Relaxed structures: P6/mmm SrPd5(0001) on Fm-3m La(111)

4 cells of SrPd5(0001) on 9 of La(111), with [2-1-10] along [10-1]; the film is strained by +3.5% and +3.5% in the plane and −2.7% along its normal. The learned potential PET-MAD placed the film on the substrate, for up to three pairs of terminations. DFT then relaxed up to 6 Å on each side of the interface, with the rest of the substrate held and the rest of the film rigid, and the same atoms of each slab alone.

The interface (36 La, 60 Pd and 12 Sr atoms), relaxed in r2SCAN+rVV10:
108
Lattice="11.1469 0 0 -5.5734 9.6535 0 0 0 35.84" pbc="T T F"
La 1.861 3.208 7.138
La 5.577 3.208 7.138
La 9.293 3.208 7.138
La 0.003 6.426 7.138
La 3.719 6.426 7.138
La 7.435 6.426 7.138
La -1.854 9.643 7.138
La 1.861 9.643 7.138
La 5.577 9.643 7.138
La 1.864 1.062 9.933
La 5.58 1.062 9.933
La 9.296 1.062 9.933
La 0.006 4.279 9.933
La 3.722 4.279 9.933
La 7.438 4.279 9.933
La -1.851 7.497 9.933
La 1.864 7.497 9.933
La 5.58 7.497 9.933
La 6.175 2.869 12.747
La 4.062 5.961 12.844
La 0.396 6.284 12.826
La 1.984 2.967 12.937
La -3.411 6.17 12.921
La -1.852 9.437 12.886
La 4.847 9.261 13.029
La -1.356 3.042 13.267
La 6.614 0.15 14.723
La 1.671 0.521 15.458
La 4.317 2.972 15.49
La -1.402 6.735 15.467
La 2.474 6.681 15.55
La 6.059 6.528 15.737
La 7.909 3.522 16.379
La 0.973 4.07 16.738
La 4.115 9.5 16.94
Pd 1.379 9.277 17.672
Pd 4.035 4.587 17.825
Pd 5.659 2.301 17.893
Pd -2.99 6.71 17.868
Pd 0.009 6.703 17.886
Pd 2.707 2.116 18.027
Pd -0.085 1.996 18.108
Pd -4.244 9.283 18.08
La -1.331 9.328 18.065
Pd 5.382 7.023 18.238
Pd -1.468 4.45 18.274
Pd 2.68 6.935 18.259
Pd 8.313 1.861 18.458
Pd 6.443 1.019 20.194
Pd 4.18 2.896 20.197
Pd -1.509 6.4 20.211
Pd 0.984 7.881 20.188
Pd 1.281 1.252 20.311
Pd 4.111 5.865 20.283
Pd -4.107 7.675 20.275
Pd -1.287 2.79 20.39
Sr 6.962 4.426 20.448
Sr 1.297 4.537 20.593
Sr 4.029 9.225 20.684
Sr -1.669 9.372 21.255
Pd 8.239 2.046 22.429
Pd -1.494 4.488 22.44
Pd 2.668 6.88 22.409
Pd 5.471 6.857 22.439
Pd -0.087 2.048 22.543
Pd 2.661 2.134 22.481
Pd 5.486 2.095 22.479
Pd 4.093 4.457 22.491
Pd -2.91 6.83 22.509
Pd -0.102 6.874 22.485
Pd -4.37 9.28 22.504
Pd 1.283 9.295 22.491
Sr 1.295 4.461 24.511
Sr 6.868 4.461 24.511
Sr -1.492 9.288 24.511
Sr 4.081 9.288 24.511
Pd 1.295 1.242 24.619
Pd 6.868 1.242 24.619
Pd -1.489 2.856 24.618
Pd 4.084 2.856 24.618
Pd -1.492 6.069 24.619
Pd 4.081 6.069 24.619
Pd -4.276 7.682 24.618
Pd 1.298 7.682 24.618
Pd -0.098 2.048 26.733
Pd 2.692 2.046 26.73
Pd 5.476 2.048 26.733
Pd 8.266 2.046 26.73
Pd -1.488 4.463 26.733
Pd 4.085 4.463 26.733
Pd -2.884 6.875 26.733
Pd -0.094 6.873 26.73
Pd 2.689 6.875 26.733
Pd 5.479 6.873 26.73
Pd -4.275 9.289 26.733
Pd 1.299 9.289 26.733
Sr 1.294 4.462 28.529
Sr 6.867 4.462 28.529
Sr -1.493 9.289 28.529
Sr 4.08 9.289 28.529
Pd 1.298 1.25 28.881
Pd 6.872 1.25 28.881
Pd -1.493 2.854 28.88
Pd 4.08 2.854 28.88
Pd -1.488 6.076 28.881
Pd 4.085 6.076 28.881
Pd -4.28 7.681 28.88
Pd 1.293 7.681 28.88

The strained slab of P6/mmm SrPd5(0001) alone (60 Pd and 12 Sr atoms), relaxed in r2SCAN+rVV10:
72
Lattice="11.1469 0 0 -5.5734 9.6535 0 0 0 24" pbc="T T F"
Pd -0.094 2.137 6.718
Pd 2.692 2.138 6.705
Pd 5.48 2.137 6.718
Pd 8.266 2.138 6.705
Pd -1.487 4.551 6.706
Pd 4.086 4.551 6.706
Pd -2.881 6.964 6.718
Pd -0.095 6.965 6.705
Pd 2.693 6.964 6.718
Pd 5.479 6.965 6.705
Pd -4.274 9.377 6.706
Pd 1.3 9.377 6.706
Sr 1.299 4.551 8.614
Sr 6.872 4.551 8.614
Sr -1.488 9.377 8.614
Sr 4.085 9.377 8.614
Pd 1.304 1.33 8.828
Pd 6.878 1.33 8.828
Pd -1.493 2.943 8.828
Pd 4.08 2.943 8.828
Pd -1.482 6.157 8.828
Pd 4.091 6.157 8.828
Pd -4.28 7.77 8.828
Pd 1.293 7.77 8.828
Pd -0.095 2.136 10.917
Pd 2.692 2.136 10.926
Pd 5.479 2.136 10.917
Pd 8.265 2.136 10.926
Pd -1.488 4.55 10.923
Pd 4.085 4.55 10.923
Pd -2.881 6.963 10.917
Pd -0.095 6.963 10.926
Pd 2.692 6.963 10.917
Pd 5.479 6.963 10.926
Pd -4.275 9.377 10.923
Pd 1.298 9.377 10.923
Sr 1.297 4.548 12.936
Sr 6.87 4.548 12.936
Sr -1.49 9.375 12.936
Sr 4.084 9.375 12.936
Pd 1.297 1.329 13.044
Pd 6.87 1.329 13.044
Pd -1.487 2.943 13.043
Pd 4.087 2.943 13.043
Pd -1.49 6.156 13.044
Pd 4.084 6.156 13.044
Pd -4.274 7.769 13.043
Pd 1.3 7.769 13.043
Pd -0.095 2.135 15.157
Pd 2.695 2.134 15.155
Pd 5.478 2.135 15.157
Pd 8.268 2.134 15.155
Pd -1.486 4.55 15.158
Pd 4.088 4.55 15.158
Pd -2.882 6.962 15.157
Pd -0.092 6.96 15.155
Pd 2.691 6.962 15.157
Pd 5.481 6.96 15.155
Pd -4.273 9.377 15.158
Pd 1.301 9.377 15.158
Sr 1.296 4.549 16.954
Sr 6.869 4.549 16.954
Sr -1.491 9.376 16.954
Sr 4.083 9.376 16.954
Pd 1.3 1.337 17.306
Pd 6.874 1.337 17.306
Pd -1.491 2.941 17.304
Pd 4.082 2.941 17.304
Pd -1.486 6.164 17.306
Pd 4.087 6.164 17.306
Pd -4.278 7.768 17.304
Pd 1.295 7.768 17.304

The interface (36 La, 60 Pd and 12 Sr atoms), relaxed in r2SCAN+rVV10:
108
Lattice="11.1469 0 0 -5.5734 9.6535 0 0 0 35.84" pbc="T T F"
La 1.861 3.208 7.068
La 5.577 3.208 7.068
La 9.293 3.208 7.068
La 0.003 6.426 7.068
La 3.719 6.426 7.068
La 7.435 6.426 7.068
La -1.854 9.643 7.068
La 1.861 9.643 7.068
La 5.577 9.643 7.068
La 1.864 1.062 9.862
La 5.58 1.062 9.862
La 9.296 1.062 9.862
La 0.006 4.279 9.862
La 3.722 4.279 9.862
La 7.438 4.279 9.862
La -1.851 7.497 9.862
La 1.864 7.497 9.862
La 5.58 7.497 9.862
La -0.05 6.353 12.734
La 1.785 3.163 12.944
La 5.492 3.17 12.899
La 7.348 6.354 12.937
La -1.93 9.608 12.918
La 9.225 3.148 12.967
La 3.635 6.363 12.95
La 1.752 9.58 12.991
La 5.521 9.572 13.039
La -1.712 5.403 15.733
La -0.101 8.313 15.745
La 1.746 5.348 15.784
La -3.676 8.46 15.848
La -0.009 2.076 15.934
La 7.408 2.116 15.904
La 3.795 2.059 15.97
La 5.601 5.257 15.977
La 3.661 8.567 15.974
Pd 8.853 1.354 18.031
Pd 5.79 3.063 18.041
Pd 0.221 6.259 18.043
Pd 2.675 1.147 18.078
Pd 0.389 3.338 18.118
Pd 5.839 6.683 18.094
Pd 2.871 7.48 18.126
Pd -2.367 7.792 18.055
Sr -2.577 4.63 19.043
Sr 0.28 9.516 19.023
Sr 3.092 4.576 19.109
Sr -5.387 9.502 19.18
Pd 4.424 2.197 20.31
Pd 7.223 2.234 20.304
Pd 5.832 4.667 20.318
Pd 3.003 9.459 20.335
Pd 1.629 2.245 20.386
Pd -1.149 2.276 20.371
Pd 0.227 4.682 20.442
Pd 4.398 7.047 20.405
Pd -3.911 7.064 20.397
Pd -1.14 7.06 20.386
Pd 1.599 7.058 20.443
Pd -2.522 9.45 20.403
Pd 8.596 1.423 22.517
Pd 3.045 1.451 22.532
Pd 5.807 3.042 22.503
Pd 5.821 6.238 22.536
Pd 3.034 7.898 22.548
Pd 0.243 3.028 22.551
Pd 0.213 6.277 22.574
Pd -2.527 7.856 22.556
Sr -2.55 4.634 22.815
Sr 3.021 4.662 22.843
Sr 0.242 9.489 22.809
Sr -5.318 9.471 22.872
Pd -1.149 2.237 24.688
Pd 1.634 2.241 24.687
Pd 4.424 2.237 24.688
Pd 7.207 2.241 24.687
Pd 0.243 4.654 24.688
Pd 5.816 4.654 24.688
Pd -3.936 7.064 24.688
Pd -1.153 7.067 24.687
Pd 1.638 7.064 24.688
Pd 4.421 7.067 24.687
Pd -2.544 9.481 24.688
Pd 3.03 9.481 24.688
Pd 3.029 1.44 26.787
Pd 8.602 1.44 26.787
Pd 0.243 3.05 26.787
Pd 5.817 3.05 26.787
Pd 0.242 6.267 26.787
Pd 5.816 6.267 26.787
Pd -2.544 7.876 26.787
Pd 3.03 7.876 26.787
Sr -2.544 4.658 26.928
Sr 3.03 4.658 26.928
Sr -5.331 9.485 26.928
Sr 0.243 9.485 26.928
Pd -1.152 2.239 28.913
Pd 1.633 2.246 28.913
Pd 4.422 2.239 28.913
Pd 7.206 2.246 28.913
Pd 0.244 4.658 28.914
Pd 5.817 4.658 28.914
Pd -3.939 7.066 28.913
Pd -1.154 7.073 28.913
Pd 1.635 7.066 28.913
Pd 4.42 7.073 28.913
Pd -2.543 9.485 28.914
Pd 3.031 9.485 28.914

The strained slab of P6/mmm SrPd5(0001) alone (60 Pd and 12 Sr atoms), relaxed in r2SCAN+rVV10:
72
Lattice="11.1469 0 0 -5.5734 9.6535 0 0 0 24" pbc="T T F"
Pd 3.122 2.221 6.681
Pd 8.678 2.402 6.68
Pd 0.418 3.946 6.683
Pd 6.084 3.876 6.68
Pd 0.516 7.074 6.681
Pd 5.966 7.181 6.683
Pd 3.166 8.627 6.681
Pd -2.49 8.827 6.681
Sr 0.335 0.716 7.07
Sr 5.965 0.671 7.066
Sr 3.229 5.47 7.07
Sr -2.372 5.567 7.069
Pd 8.749 0.692 8.803
Pd -1 3.112 8.832
Pd 1.788 3.104 8.841
Pd 4.58 3.098 8.809
Pd 5.975 5.52 8.826
Pd -0.995 7.936 8.785
Pd 3.18 0.693 8.877
Pd 7.363 3.106 8.885
Pd 0.399 5.519 8.862
Pd -3.787 7.937 8.857
Pd 1.791 7.929 8.871
Pd 4.576 7.931 8.853
Pd 3.191 2.327 10.956
Pd 8.776 2.278 10.955
Pd 0.396 3.896 10.957
Pd 5.941 3.919 10.954
Pd 0.36 7.143 10.954
Pd 5.965 7.117 10.958
Pd -2.361 8.709 10.954
Pd 3.194 8.76 10.956
Sr 0.417 0.683 11.075
Sr 5.972 0.699 11.073
Sr -2.396 5.502 11.074
Sr 3.168 5.534 11.075
Pd 3.184 0.691 13.078
Pd 8.758 0.691 13.078
Pd -0.994 3.101 13.078
Pd 1.788 3.104 13.078
Pd 4.579 3.101 13.078
Pd 7.362 3.104 13.078
Pd 0.397 5.518 13.078
Pd 5.971 5.518 13.078
Pd -3.781 7.927 13.078
Pd -0.998 7.931 13.078
Pd 1.792 7.927 13.078
Pd 4.575 7.931 13.078
Pd 3.184 2.304 15.177
Pd 8.757 2.304 15.177
Pd 0.398 3.913 15.177
Pd 5.971 3.913 15.177
Pd 0.397 7.13 15.177
Pd 5.97 7.13 15.177
Pd -2.389 8.74 15.177
Pd 3.184 8.74 15.177
Sr 0.397 0.695 15.319
Sr 5.971 0.695 15.319
Sr -2.389 5.522 15.319
Sr 3.184 5.522 15.319
Pd 3.185 0.695 17.304
Pd 8.758 0.695 17.304
Pd -0.997 3.103 17.303
Pd 1.787 3.11 17.303
Pd 4.576 3.103 17.303
Pd 7.361 3.11 17.303
Pd 0.398 5.522 17.304
Pd 5.972 5.522 17.304
Pd -3.784 7.929 17.303
Pd -0.999 7.936 17.303
Pd 1.789 7.929 17.303
Pd 4.574 7.936 17.303
